Relaxed structures from a DFT study of these cases:
- a 2-atom Bi cluster on Si(111), with one H on each top Si atom
- a single Bi adatom on Si(111), with one H on each top Si atom
- a 3-atom Bi cluster on Si(111), with one H on each top Si atom
- a 4-atom Bi cluster on Si(111), with one H on each top Si atom
- a 5-atom Bi cluster on Si(111), with one H on each top Si atom
- a 6-atom Bi cluster on Si(111), with one H on each top Si atom

They can include metastable forms and reference structures, such as a clean host or a free molecule. Learned potentials proposed many of the starting structures, and made any amorphous part.

A slab (BiH18Si54, net moment 3 μB), relaxed in r2SCAN+rVV10 with the first 27 atoms held:
73
Lattice="11.531 0 0 -5.7655 9.9861 0 0 0 28.5" pbc="T T F"
H 1.922 1.11 2
H 5.766 1.11 2
H 9.609 1.11 2
H 0 4.438 2
H 3.844 4.438 2
H 7.687 4.438 2
H -1.922 7.767 2
H 1.922 7.767 2
H 5.766 7.767 2
Si 1.922 1.11 3.496
Si 5.766 1.11 3.496
Si 9.609 1.11 3.496
Si 0 4.438 3.496
Si 3.844 4.438 3.496
Si 7.687 4.438 3.496
Si -1.922 7.767 3.496
Si 1.922 7.767 3.496
Si 5.766 7.767 3.496
Si 0 0 4.28
Si 3.844 0 4.28
Si 7.687 0 4.28
Si -1.922 3.329 4.28
Si 1.922 3.329 4.28
Si 5.766 3.329 4.28
Si -3.844 6.657 4.28
Si 0 6.657 4.28
Si 3.844 6.657 4.28
Si 0 0 6.624
Si 3.844 0 6.629
Si 7.686 0 6.629
Si -1.923 3.33 6.629
Si 1.922 3.33 6.629
Si 5.765 3.329 6.629
Si -3.844 6.657 6.629
Si 0 6.657 6.63
Si 3.843 6.657 6.629
Si 0 2.218 7.408
Si 3.843 2.22 7.415
Si 7.687 2.22 7.415
Si -1.922 5.548 7.417
Si 1.921 5.548 7.417
Si 5.765 5.548 7.415
Si -3.845 8.877 7.408
Si 0 8.876 7.417
Si 3.844 8.877 7.408
Si -0.001 2.216 9.756
Si 3.843 2.22 9.766
Si 7.686 2.22 9.766
Si -1.923 5.548 9.771
Si 1.921 5.548 9.771
Si 5.765 5.548 9.767
Si -3.848 8.879 9.756
Si -0.001 8.877 9.77
Si 3.846 8.879 9.756
Si 1.92 1.11 10.522
Si 5.764 1.111 10.529
Si 9.609 1.11 10.522
Si -0.001 4.431 10.521
Si 3.843 4.439 10.529
Si 7.686 4.439 10.529
Si -1.929 7.771 10.521
Si 1.927 7.771 10.521
Si 5.765 7.769 10.522
H 1.915 1.107 12.017
H 5.764 1.111 12.024
H 9.613 1.107 12.017
H -0.001 4.41 12.018
H 3.843 4.439 12.024
H 7.686 4.438 12.024
H -1.948 7.782 12.018
H 1.945 7.782 12.018
H 5.765 7.774 12.017
Bi -0.002 6.657 14.266

A slab (BiH18Si54, net moment 3 μB), relaxed in r2SCAN+rVV10 with the first 27 atoms held:
73
Lattice="11.531 0 0 -5.7655 9.9861 0 0 0 28.5" pbc="T T F"
H 1.922 1.11 2
H 5.766 1.11 2
H 9.609 1.11 2
H 0 4.438 2
H 3.844 4.438 2
H 7.687 4.438 2
H -1.922 7.767 2
H 1.922 7.767 2
H 5.766 7.767 2
Si 1.922 1.11 3.496
Si 5.766 1.11 3.496
Si 9.609 1.11 3.496
Si 0 4.438 3.496
Si 3.844 4.438 3.496
Si 7.687 4.438 3.496
Si -1.922 7.767 3.496
Si 1.922 7.767 3.496
Si 5.766 7.767 3.496
Si 0 0 4.28
Si 3.844 0 4.28
Si 7.687 0 4.28
Si -1.922 3.329 4.28
Si 1.922 3.329 4.28
Si 5.766 3.329 4.28
Si -3.844 6.657 4.28
Si 0 6.657 4.28
Si 3.844 6.657 4.28
Si 3.843 0 6.63
Si 7.687 0 6.629
Si 11.53 0 6.629
Si -1.922 3.331 6.632
Si 1.921 3.329 6.63
Si 5.765 3.329 6.63
Si -3.843 6.657 6.632
Si -0.002 6.657 6.632
Si 3.843 6.659 6.629
Si -0.001 2.219 7.411
Si 3.843 2.22 7.413
Si 7.687 2.219 7.411
Si -1.923 5.548 7.424
Si 1.921 5.549 7.411
Si 5.764 5.549 7.411
Si -3.845 8.877 7.411
Si 0 8.877 7.411
Si 3.843 8.877 7.412
Si -0.001 2.217 9.763
Si 3.843 2.22 9.766
Si 7.686 2.217 9.763
Si -1.923 5.548 9.784
Si 1.923 5.55 9.763
Si 5.762 5.55 9.764
Si -3.847 8.879 9.763
Si 0.001 8.879 9.763
Si 3.842 8.877 9.764
Si 1.92 1.111 10.523
Si 5.764 1.111 10.523
Si 9.608 1.11 10.524
Si 0.005 4.435 10.523
Si 3.842 4.439 10.524
Si 7.679 4.435 10.523
Si -1.923 7.776 10.523
Si 1.921 7.768 10.524
Si 5.763 7.768 10.524
H 1.918 1.11 12.02
H 5.765 1.11 12.02
H 9.607 1.11 12.02
H 0.023 4.425 12.021
H 3.842 4.441 12.02
H 7.66 4.425 12.021
H -1.923 7.797 12.021
H 1.921 7.768 12.02
H 5.763 7.768 12.02
Bi -1.928 5.549 14.329

A slab (BiH18Si54, net moment 1 μB), relaxed in r2SCAN+rVV10 with the first 27 atoms held:
73
Lattice="11.531 0 0 -5.7655 9.9861 0 0 0 28.5" pbc="T T F"
H 1.922 1.11 2
H 5.766 1.11 2
H 9.609 1.11 2
H 0 4.438 2
H 3.844 4.438 2
H 7.687 4.438 2
H -1.922 7.767 2
H 1.922 7.767 2
H 5.766 7.767 2
Si 1.922 1.11 3.496
Si 5.766 1.11 3.496
Si 9.609 1.11 3.496
Si 0 4.438 3.496
Si 3.844 4.438 3.496
Si 7.687 4.438 3.496
Si -1.922 7.767 3.496
Si 1.922 7.767 3.496
Si 5.766 7.767 3.496
Si 0 0 4.28
Si 3.844 0 4.28
Si 7.687 0 4.28
Si -1.922 3.329 4.28
Si 1.922 3.329 4.28
Si 5.766 3.329 4.28
Si -3.844 6.657 4.28
Si 0 6.657 4.28
Si 3.844 6.657 4.28
Si 3.844 0 6.63
Si 7.686 0 6.631
Si -1.923 3.331 6.63
Si 1.922 3.33 6.629
Si 5.765 3.329 6.63
Si -3.844 6.657 6.629
Si 0 6.658 6.631
Si 3.844 6.657 6.629
Si 5.765 9.984 6.626
Si -0.001 2.217 7.401
Si 3.843 2.22 7.412
Si 7.687 2.22 7.412
Si -1.923 5.55 7.414
Si 1.921 5.55 7.413
Si 5.765 5.548 7.411
Si -3.845 8.877 7.408
Si -0.001 8.876 7.415
Si 3.843 8.877 7.408
Si 0 2.224 9.749
Si 3.843 2.22 9.766
Si 7.687 2.221 9.766
Si -1.917 5.547 9.769
Si 1.916 5.547 9.768
Si 5.765 5.548 9.763
Si -3.844 8.875 9.759
Si -0.001 8.876 9.769
Si 3.842 8.875 9.76
Si 1.917 1.111 10.514
Si 5.765 1.111 10.523
Si 9.612 1.111 10.514
Si -0.001 4.429 10.536
Si 3.841 4.44 10.522
Si 7.688 4.44 10.522
Si -1.925 7.768 10.525
Si 1.922 7.767 10.525
Si 5.764 7.768 10.518
H 1.908 1.113 12.011
H 5.764 1.112 12.019
H 9.621 1.113 12.011
H 3.843 4.439 12.019
H 7.685 4.44 12.019
H -1.941 7.782 12.02
H 1.936 7.777 12.02
H 5.765 7.769 12.014
Bi 0.007 4.322 13.197
H -0.088 6.118 13.233

A slab (BiH18Si54, net moment 3 μB), relaxed in PBEsol with the first 27 atoms held:
73
Lattice="11.531 0 0 -5.7655 9.9861 0 0 0 28.5" pbc="T T F"
H 1.922 1.11 2
H 5.766 1.11 2
H 9.609 1.11 2
H 0 4.438 2
H 3.844 4.438 2
H 7.687 4.438 2
H -1.922 7.767 2
H 1.922 7.767 2
H 5.766 7.767 2
Si 1.922 1.11 3.496
Si 5.766 1.11 3.496
Si 9.609 1.11 3.496
Si 0 4.438 3.496
Si 3.844 4.438 3.496
Si 7.687 4.438 3.496
Si -1.922 7.767 3.496
Si 1.922 7.767 3.496
Si 5.766 7.767 3.496
Si 0 0 4.28
Si 3.844 0 4.28
Si 7.687 0 4.28
Si -1.922 3.329 4.28
Si 1.922 3.329 4.28
Si 5.766 3.329 4.28
Si -3.844 6.657 4.28
Si 0 6.657 4.28
Si 3.844 6.657 4.28
Si 0 0 6.622
Si 3.845 0 6.626
Si 7.686 0 6.626
Si -1.922 3.33 6.626
Si 1.923 3.33 6.626
Si 5.766 3.329 6.625
Si -3.843 6.656 6.626
Si 0 6.657 6.627
Si 3.843 6.656 6.626
Si 0 2.218 7.402
Si 3.844 2.219 7.408
Si 7.687 2.219 7.408
Si -1.921 5.548 7.412
Si 1.921 5.548 7.412
Si 5.765 5.548 7.408
Si -3.844 8.877 7.402
Si 0 8.876 7.412
Si 3.844 8.877 7.402
Si 0 2.215 9.748
Si -3.847 8.879 9.748
Si 3.848 8.879 9.748
Si 3.844 2.219 9.756
Si 7.687 2.219 9.756
Si -1.922 5.548 9.762
Si 1.922 5.548 9.762
Si 5.766 5.548 9.756
Si 0 8.877 9.762
Si 1.921 1.109 10.509
Si 5.766 1.111 10.515
Si 9.61 1.109 10.509
Si 0 4.431 10.508
Si 3.845 4.438 10.515
Si 7.687 4.438 10.515
Si -1.928 7.771 10.508
Si 1.928 7.77 10.508
Si 5.766 7.768 10.51
H 1.918 1.107 12.017
H 5.766 1.111 12.022
H 9.613 1.107 12.017
H 0 4.423 12.023
H 3.845 4.437 12.023
H 7.686 4.437 12.023
H -1.935 7.775 12.023
H 1.935 7.775 12.023
H 5.766 7.772 12.017
Bi 0 6.657 13.808

A slab (BiH18Si54, net moment 3 μB), relaxed in rev-vdW-DF2 with the first 27 atoms held:
73
Lattice="11.531 0 0 -5.7655 9.9861 0 0 0 28.5" pbc="T T F"
H 1.922 1.11 2
H 5.766 1.11 2
H 9.609 1.11 2
H 0 4.438 2
H 3.844 4.438 2
H 7.687 4.438 2
H -1.922 7.767 2
H 1.922 7.767 2
H 5.766 7.767 2
Si 1.922 1.11 3.496
Si 5.766 1.11 3.496
Si 9.609 1.11 3.496
Si 0 4.438 3.496
Si 3.844 4.438 3.496
Si 7.687 4.438 3.496
Si -1.922 7.767 3.496
Si 1.922 7.767 3.496
Si 5.766 7.767 3.496
Si 0 0 4.28
Si 3.844 0 4.28
Si 7.687 0 4.28
Si -1.922 3.329 4.28
Si 1.922 3.329 4.28
Si 5.766 3.329 4.28
Si -3.844 6.657 4.28
Si 0 6.657 4.28
Si 3.844 6.657 4.28
Si 0 0 6.632
Si 3.844 0 6.637
Si 7.686 0 6.637
Si -1.923 3.33 6.637
Si 1.922 3.33 6.637
Si 5.765 3.329 6.637
Si -3.844 6.657 6.637
Si 0 6.657 6.638
Si 3.843 6.657 6.637
Si 0 2.218 7.424
Si 3.843 2.22 7.431
Si 7.687 2.22 7.431
Si -1.922 5.548 7.434
Si 1.921 5.548 7.434
Si 5.765 5.548 7.431
Si -3.845 8.877 7.424
Si 0 8.876 7.434
Si 3.844 8.877 7.424
Si -0.001 2.216 9.78
Si 3.843 2.22 9.79
Si 7.686 2.22 9.79
Si -1.923 5.548 9.795
Si 1.921 5.548 9.795
Si 5.765 5.548 9.791
Si -3.848 8.879 9.78
Si -0.001 8.877 9.794
Si 3.846 8.879 9.78
Si 1.92 1.11 10.553
Si 5.764 1.111 10.56
Si 9.609 1.11 10.553
Si -0.001 4.431 10.552
Si 3.843 4.439 10.56
Si 7.686 4.439 10.56
Si -1.929 7.771 10.552
Si 1.927 7.771 10.552
Si 5.765 7.769 10.553
H 1.915 1.107 12.059
H 5.764 1.111 12.066
H 9.613 1.107 12.059
H -0.001 4.41 12.06
H 3.843 4.439 12.066
H 7.686 4.438 12.066
H -1.948 7.782 12.06
H 1.945 7.782 12.06
H 5.765 7.774 12.06
Bi -0.002 6.657 14.309

A slab (Bi2H18Si54), relaxed in r2SCAN+rVV10 with the first 27 atoms held:
74
Lattice="11.531 0 0 -5.7655 9.9861 0 0 0 28.5" pbc="T T F"
H 1.922 1.11 2
H 5.766 1.11 2
H 9.609 1.11 2
H 0 4.438 2
H 3.844 4.438 2
H 7.687 4.438 2
H -1.922 7.767 2
H 1.922 7.767 2
H 5.766 7.767 2
Si 1.922 1.11 3.496
Si 5.766 1.11 3.496
Si 9.609 1.11 3.496
Si 0 4.438 3.496
Si 3.844 4.438 3.496
Si 7.687 4.438 3.496
Si -1.922 7.767 3.496
Si 1.922 7.767 3.496
Si 5.766 7.767 3.496
Si 0 0 4.28
Si 3.844 0 4.28
Si 7.687 0 4.28
Si -1.922 3.329 4.28
Si 1.922 3.329 4.28
Si 5.766 3.329 4.28
Si -3.844 6.657 4.28
Si 0 6.657 4.28
Si 3.844 6.657 4.28
Si -0.001 0.003 6.631
Si 3.844 0 6.63
Si 7.687 0 6.63
Si -1.92 3.328 6.632
Si 1.92 3.328 6.632
Si 5.765 3.33 6.629
Si 0 6.658 6.63
Si 3.844 6.657 6.63
Si 7.685 6.657 6.628
Si 0 2.22 7.425
Si 3.844 2.22 7.411
Si 7.686 2.22 7.411
Si -1.925 5.549 7.408
Si 1.922 5.549 7.412
Si 5.764 5.548 7.415
Si -3.845 8.875 7.408
Si -0.001 8.877 7.414
Si 3.843 8.877 7.411
Si 0.001 2.22 9.785
Si 3.844 2.22 9.763
Si 7.685 2.221 9.763
Si 5.764 5.548 9.77
Si -1.927 5.551 9.758
Si 1.921 5.55 9.764
Si -3.845 8.873 9.758
Si -0.001 8.877 9.767
Si 3.843 8.876 9.764
Si 1.928 1.103 10.519
Si 5.764 1.111 10.524
Si 9.602 1.108 10.522
Si -0.005 4.449 10.519
Si 3.84 4.438 10.525
Si 7.687 4.439 10.525
Si -1.925 7.767 10.522
Si 1.921 7.768 10.524
Si 5.764 7.769 10.525
H 1.952 1.079 12.016
H 5.764 1.114 12.021
H 9.584 1.098 12.021
H 3.838 4.436 12.023
H 7.693 4.438 12.021
H -0.015 4.481 12.016
H -1.929 7.765 12.018
H 1.923 7.767 12.021
H 5.766 7.776 12.021
Bi 1.2 2.94 14.471
Bi 10.526 1.535 14.983

A slab (Bi2H18Si54), relaxed in r2SCAN+rVV10 with the first 27 atoms held:
74
Lattice="11.531 0 0 -5.7655 9.9861 0 0 0 28.5" pbc="T T F"
H 1.922 1.11 2
H 5.766 1.11 2
H 9.609 1.11 2
H 0 4.438 2
H 3.844 4.438 2
H 7.687 4.438 2
H -1.922 7.767 2
H 1.922 7.767 2
H 5.766 7.767 2
Si 1.922 1.11 3.496
Si 5.766 1.11 3.496
Si 9.609 1.11 3.496
Si 0 4.438 3.496
Si 3.844 4.438 3.496
Si 7.687 4.438 3.496
Si -1.922 7.767 3.496
Si 1.922 7.767 3.496
Si 5.766 7.767 3.496
Si 0 0 4.28
Si 3.844 0 4.28
Si 7.687 0 4.28
Si -1.922 3.329 4.28
Si 1.922 3.329 4.28
Si 5.766 3.329 4.28
Si -3.844 6.657 4.28
Si 0 6.657 4.28
Si 3.844 6.657 4.28
Si 0.001 0.002 6.629
Si 3.844 0.001 6.629
Si 7.686 0.001 6.628
Si -1.921 3.33 6.63
Si 1.922 3.328 6.629
Si 5.765 3.329 6.628
Si -3.843 6.659 6.629
Si -0.001 6.66 6.629
Si 3.845 6.657 6.624
Si 0 2.22 7.418
Si 3.844 2.219 7.415
Si 7.687 2.221 7.412
Si -1.922 5.549 7.414
Si 1.923 5.549 7.407
Si 5.765 5.549 7.41
Si -3.843 8.878 7.413
Si 0 8.879 7.416
Si 3.844 8.875 7.404
Si -0.001 2.22 9.772
Si 3.845 2.22 9.768
Si 7.686 2.222 9.763
Si 5.765 5.549 9.761
Si -1.922 5.551 9.766
Si 1.925 5.551 9.755
Si -3.843 8.878 9.765
Si 0 8.88 9.768
Si 3.844 8.87 9.752
Si 1.923 1.11 10.527
Si 5.768 1.113 10.531
Si 9.605 1.1 10.508
Si 0.005 4.446 10.517
Si 3.844 4.441 10.521
Si 7.686 4.442 10.522
Si -1.921 7.769 10.527
Si 1.922 7.767 10.52
Si 5.765 7.768 10.521
H 1.926 1.106 12.024
H 5.783 1.124 12.028
H 9.596 1.073 12.007
H 3.84 4.444 12.018
H 7.676 4.446 12.018
H 0.023 4.464 12.014
H -1.921 7.769 12.023
H 1.929 7.766 12.016
H 5.76 7.771 12.017
Bi -0.724 2.506 14.345
Bi 8.651 3.808 15.221

A slab (Bi2H18Si54), relaxed in r2SCAN+rVV10 with the first 27 atoms held:
74
Lattice="11.531 0 0 -5.7655 9.9861 0 0 0 28.5" pbc="T T F"
H 1.922 1.11 2
H 5.766 1.11 2
H 9.609 1.11 2
H 0 4.438 2
H 3.844 4.438 2
H 7.687 4.438 2
H -1.922 7.767 2
H 1.922 7.767 2
H 5.766 7.767 2
Si 1.922 1.11 3.496
Si 5.766 1.11 3.496
Si 9.609 1.11 3.496
Si 0 4.438 3.496
Si 3.844 4.438 3.496
Si 7.687 4.438 3.496
Si -1.922 7.767 3.496
Si 1.922 7.767 3.496
Si 5.766 7.767 3.496
Si 0 0 4.28
Si 3.844 0 4.28
Si 7.687 0 4.28
Si -1.922 3.329 4.28
Si 1.922 3.329 4.28
Si 5.766 3.329 4.28
Si -3.844 6.657 4.28
Si 0 6.657 4.28
Si 3.844 6.657 4.28
Si -0.001 0.001 6.63
Si 3.844 0 6.627
Si 7.688 0.001 6.631
Si -1.922 3.329 6.631
Si 1.921 3.329 6.63
Si 5.766 3.33 6.631
Si 0 6.657 6.631
Si 3.843 6.657 6.632
Si 7.687 6.657 6.631
Si -0.001 2.22 7.414
Si 3.843 2.218 7.408
Si 7.687 2.22 7.415
Si -1.923 5.548 7.415
Si 1.921 5.548 7.415
Si 5.764 5.549 7.418
Si -3.843 8.878 7.408
Si -0.002 8.877 7.408
Si 3.843 8.877 7.415
Si -0.002 2.22 9.768
Si 3.843 2.216 9.758
Si 7.687 2.22 9.768
Si -1.923 5.548 9.768
Si 1.92 5.548 9.769
Si 5.764 5.549 9.773
Si -3.841 8.879 9.758
Si -0.004 8.879 9.759
Si 3.843 8.878 9.769
Si 1.921 1.11 10.522
Si 5.763 1.11 10.523
Si 9.607 1.111 10.529
Si -0.002 4.439 10.528
Si 3.841 4.432 10.52
Si 7.686 4.439 10.528
Si -1.923 7.769 10.523
Si 1.916 7.77 10.517
Si 5.77 7.773 10.519
H 1.926 1.107 12.018
H 5.759 1.108 12.019
H 9.607 1.108 12.025
H 0 4.441 12.025
H 3.836 4.41 12.017
H 7.686 4.439 12.025
H -1.924 7.774 12.019
H 1.903 7.777 12.015
H 5.787 7.789 12.016
Bi 3.787 6.707 14.355
Bi 2.181 7.708 16.23

A slab (Bi2H18Si54), relaxed in r2SCAN+rVV10 with the first 27 atoms held:
74
Lattice="11.531 0 0 -5.7655 9.9861 0 0 0 28.5" pbc="T T F"
H 1.922 1.11 2
H 5.766 1.11 2
H 9.609 1.11 2
H 0 4.438 2
H 3.844 4.438 2
H 7.687 4.438 2
H -1.922 7.767 2
H 1.922 7.767 2
H 5.766 7.767 2
Si 1.922 1.11 3.496
Si 5.766 1.11 3.496
Si 9.609 1.11 3.496
Si 0 4.438 3.496
Si 3.844 4.438 3.496
Si 7.687 4.438 3.496
Si -1.922 7.767 3.496
Si 1.922 7.767 3.496
Si 5.766 7.767 3.496
Si 0 0 4.28
Si 3.844 0 4.28
Si 7.687 0 4.28
Si -1.922 3.329 4.28
Si 1.922 3.329 4.28
Si 5.766 3.329 4.28
Si -3.844 6.657 4.28
Si 0 6.657 4.28
Si 3.844 6.657 4.28
Si -0.001 0.001 6.626
Si 3.844 0.001 6.631
Si 7.686 0.001 6.631
Si -1.923 3.33 6.631
Si 1.922 3.33 6.631
Si 5.765 3.329 6.631
Si -3.844 6.657 6.631
Si 0 6.658 6.632
Si 3.843 6.657 6.631
Si -0.001 2.219 7.407
Si 3.843 2.22 7.414
Si 7.686 2.22 7.415
Si -1.923 5.549 7.417
Si 1.921 5.549 7.416
Si 5.765 5.548 7.415
Si -3.846 8.878 7.407
Si -0.001 8.877 7.418
Si 3.844 8.878 7.407
Si -0.001 2.215 9.757
Si 3.843 2.22 9.768
Si 7.686 2.22 9.768
Si -1.924 5.548 9.772
Si 1.922 5.549 9.771
Si 5.764 5.548 9.769
Si -3.849 8.88 9.757
Si -0.001 8.877 9.773
Si 3.846 8.88 9.757
Si 1.919 1.11 10.522
Si 5.764 1.111 10.528
Si 9.608 1.11 10.522
Si -0.001 4.431 10.517
Si 3.843 4.439 10.529
Si 7.685 4.439 10.529
Si -1.931 7.772 10.519
Si 1.928 7.772 10.52
Si 5.764 7.769 10.521
H 1.914 1.107 12.018
H 5.764 1.112 12.025
H 9.613 1.107 12.018
H -0.001 4.408 12.016
H 3.841 4.439 12.025
H 7.686 4.439 12.026
H -1.957 7.784 12.016
H 1.953 7.784 12.017
H 5.764 7.776 12.017
Bi -0.036 6.508 14.298
Bi -0.219 5.138 16.574

A slab (Bi2H18Si54), relaxed in PBEsol with the first 27 atoms held:
74
Lattice="11.531 0 0 -5.7655 9.9861 0 0 0 28.5" pbc="T T F"
H 1.922 1.11 2
H 5.766 1.11 2
H 9.609 1.11 2
H 0 4.438 2
H 3.844 4.438 2
H 7.687 4.438 2
H -1.922 7.767 2
H 1.922 7.767 2
H 5.766 7.767 2
Si 1.922 1.11 3.496
Si 5.766 1.11 3.496
Si 9.609 1.11 3.496
Si 0 4.438 3.496
Si 3.844 4.438 3.496
Si 7.687 4.438 3.496
Si -1.922 7.767 3.496
Si 1.922 7.767 3.496
Si 5.766 7.767 3.496
Si 0 0 4.28
Si 3.844 0 4.28
Si 7.687 0 4.28
Si -1.922 3.329 4.28
Si 1.922 3.329 4.28
Si 5.766 3.329 4.28
Si -3.844 6.657 4.28
Si 0 6.657 4.28
Si 3.844 6.657 4.28
Si 0 0.002 6.626
Si 3.844 0 6.625
Si 7.688 0 6.625
Si -1.919 3.327 6.626
Si 1.92 3.328 6.626
Si 5.766 3.329 6.624
Si 0 6.657 6.625
Si 3.844 6.657 6.624
Si 7.686 6.657 6.624
Si 0.001 2.219 7.419
Si 3.845 2.22 7.404
Si 7.688 2.22 7.405
Si -1.923 5.548 7.404
Si 1.922 5.548 7.405
Si 5.765 5.548 7.409
Si -3.844 8.876 7.404
Si 0 8.877 7.407
Si 3.844 8.876 7.405
Si 0 2.219 9.772
Si 3.846 2.219 9.75
Si 7.686 2.22 9.752
Si -1.926 5.549 9.751
Si 1.923 5.549 9.751
Si 5.765 5.547 9.758
Si -3.844 8.873 9.751
Si 0 8.876 9.755
Si 3.844 8.875 9.752
Si 1.93 1.105 10.509
Si 5.766 1.11 10.51
Si 9.603 1.106 10.511
Si -0.001 4.447 10.508
Si 3.842 4.437 10.512
Si 7.687 4.438 10.513
Si -1.922 7.767 10.511
Si 1.922 7.767 10.51
Si 5.765 7.767 10.513
H 1.945 1.099 12.022
H 5.765 1.111 12.017
H 9.595 1.1 12.029
H 3.835 4.432 12.021
H 7.691 4.437 12.02
H 0 4.461 12.023
H -1.924 7.766 12.018
H 1.923 7.766 12.017
H 5.766 7.771 12.02
Bi 1.053 2.865 14.266
Bi 10.402 1.496 14.818

A slab (Bi2H18Si54), relaxed in rev-vdW-DF2 with the first 27 atoms held:
74
Lattice="11.531 0 0 -5.7655 9.9861 0 0 0 28.5" pbc="T T F"
H 1.922 1.11 2
H 5.766 1.11 2
H 9.609 1.11 2
H 0 4.438 2
H 3.844 4.438 2
H 7.687 4.438 2
H -1.922 7.767 2
H 1.922 7.767 2
H 5.766 7.767 2
Si 1.922 1.11 3.496
Si 5.766 1.11 3.496
Si 9.609 1.11 3.496
Si 0 4.438 3.496
Si 3.844 4.438 3.496
Si 7.687 4.438 3.496
Si -1.922 7.767 3.496
Si 1.922 7.767 3.496
Si 5.766 7.767 3.496
Si 0 0 4.28
Si 3.844 0 4.28
Si 7.687 0 4.28
Si -1.922 3.329 4.28
Si 1.922 3.329 4.28
Si 5.766 3.329 4.28
Si -3.844 6.657 4.28
Si 0 6.657 4.28
Si 3.844 6.657 4.28
Si 0 0.002 6.638
Si 3.844 0 6.637
Si 7.687 0 6.637
Si -1.92 3.328 6.638
Si 1.921 3.328 6.638
Si 5.766 3.33 6.636
Si 0 6.658 6.637
Si 3.845 6.657 6.636
Si 7.686 6.656 6.634
Si 0.001 2.22 7.442
Si 3.845 2.22 7.428
Si 7.687 2.22 7.429
Si -1.924 5.549 7.426
Si 1.923 5.548 7.429
Si 5.765 5.548 7.434
Si -3.844 8.875 7.426
Si 0 8.877 7.432
Si 3.844 8.876 7.429
Si 0.002 2.22 9.807
Si 3.846 2.22 9.785
Si 7.686 2.221 9.787
Si 1.923 5.55 9.787
Si 5.765 5.548 9.793
Si -1.926 5.55 9.782
Si -3.844 8.872 9.782
Si 0 8.877 9.791
Si 3.844 8.875 9.787
Si 1.93 1.102 10.551
Si 5.766 1.111 10.558
Si 9.604 1.107 10.555
Si -0.003 4.449 10.552
Si 3.842 4.438 10.559
Si 7.688 4.438 10.56
Si -1.923 7.767 10.557
Si 1.923 7.768 10.559
Si 5.766 7.769 10.559
H 1.953 1.084 12.058
H 5.765 1.114 12.065
H 9.586 1.097 12.065
H 3.838 4.435 12.066
H 7.694 4.437 12.066
H -0.01 4.476 12.059
H -1.927 7.764 12.063
H 1.925 7.766 12.065
H 5.768 7.775 12.066
Bi 1.144 2.909 14.525
Bi 10.472 1.509 15.032

A slab (Bi2H18Si54), relaxed in PBEsol with the first 27 atoms held:
74
Lattice="11.531 0 0 -5.7655 9.9861 0 0 0 28.5" pbc="T T F"
H 1.922 1.11 2
H 5.766 1.11 2
H 9.609 1.11 2
H 0 4.438 2
H 3.844 4.438 2
H 7.687 4.438 2
H -1.922 7.767 2
H 1.922 7.767 2
H 5.766 7.767 2
Si 1.922 1.11 3.496
Si 5.766 1.11 3.496
Si 9.609 1.11 3.496
Si 0 4.438 3.496
Si 3.844 4.438 3.496
Si 7.687 4.438 3.496
Si -1.922 7.767 3.496
Si 1.922 7.767 3.496
Si 5.766 7.767 3.496
Si 0 0 4.28
Si 3.844 0 4.28
Si 7.687 0 4.28
Si -1.922 3.329 4.28
Si 1.922 3.329 4.28
Si 5.766 3.329 4.28
Si -3.844 6.657 4.28
Si 0 6.657 4.28
Si 3.844 6.657 4.28
Si 0 0 6.625
Si 3.844 0 6.624
Si 7.688 0 6.625
Si -1.922 3.329 6.625
Si 1.922 3.328 6.625
Si 5.766 3.329 6.626
Si -3.844 6.657 6.625
Si 0 6.657 6.625
Si 3.844 6.657 6.625
Si 0 2.219 7.407
Si 3.844 2.219 7.405
Si 7.688 2.219 7.408
Si -1.922 5.548 7.408
Si 1.922 5.547 7.406
Si 5.765 5.548 7.41
Si -3.843 8.876 7.405
Si 0 8.876 7.406
Si 3.844 8.876 7.406
Si 0 2.219 9.755
Si 3.844 2.216 9.752
Si 7.688 2.219 9.755
Si -1.922 5.548 9.755
Si 1.921 5.547 9.753
Si 5.765 5.548 9.759
Si -3.841 8.878 9.752
Si -0.001 8.877 9.754
Si 3.844 8.878 9.753
Si 1.922 1.109 10.511
Si 5.766 1.109 10.512
Si 9.609 1.11 10.513
Si 0 4.438 10.513
Si 3.842 4.435 10.509
Si 7.688 4.438 10.513
Si -1.921 7.767 10.512
Si 1.922 7.767 10.506
Si 5.767 7.77 10.508
H 1.924 1.108 12.018
H 5.764 1.109 12.019
H 9.609 1.107 12.02
H 0.002 4.439 12.02
H 3.836 4.438 12.021
H 7.689 4.437 12.021
H -1.922 7.768 12.019
H 1.935 7.759 12.019
H 5.762 7.774 12.021
Bi 3.753 6.733 14.213
Bi 2.209 7.7 16.114
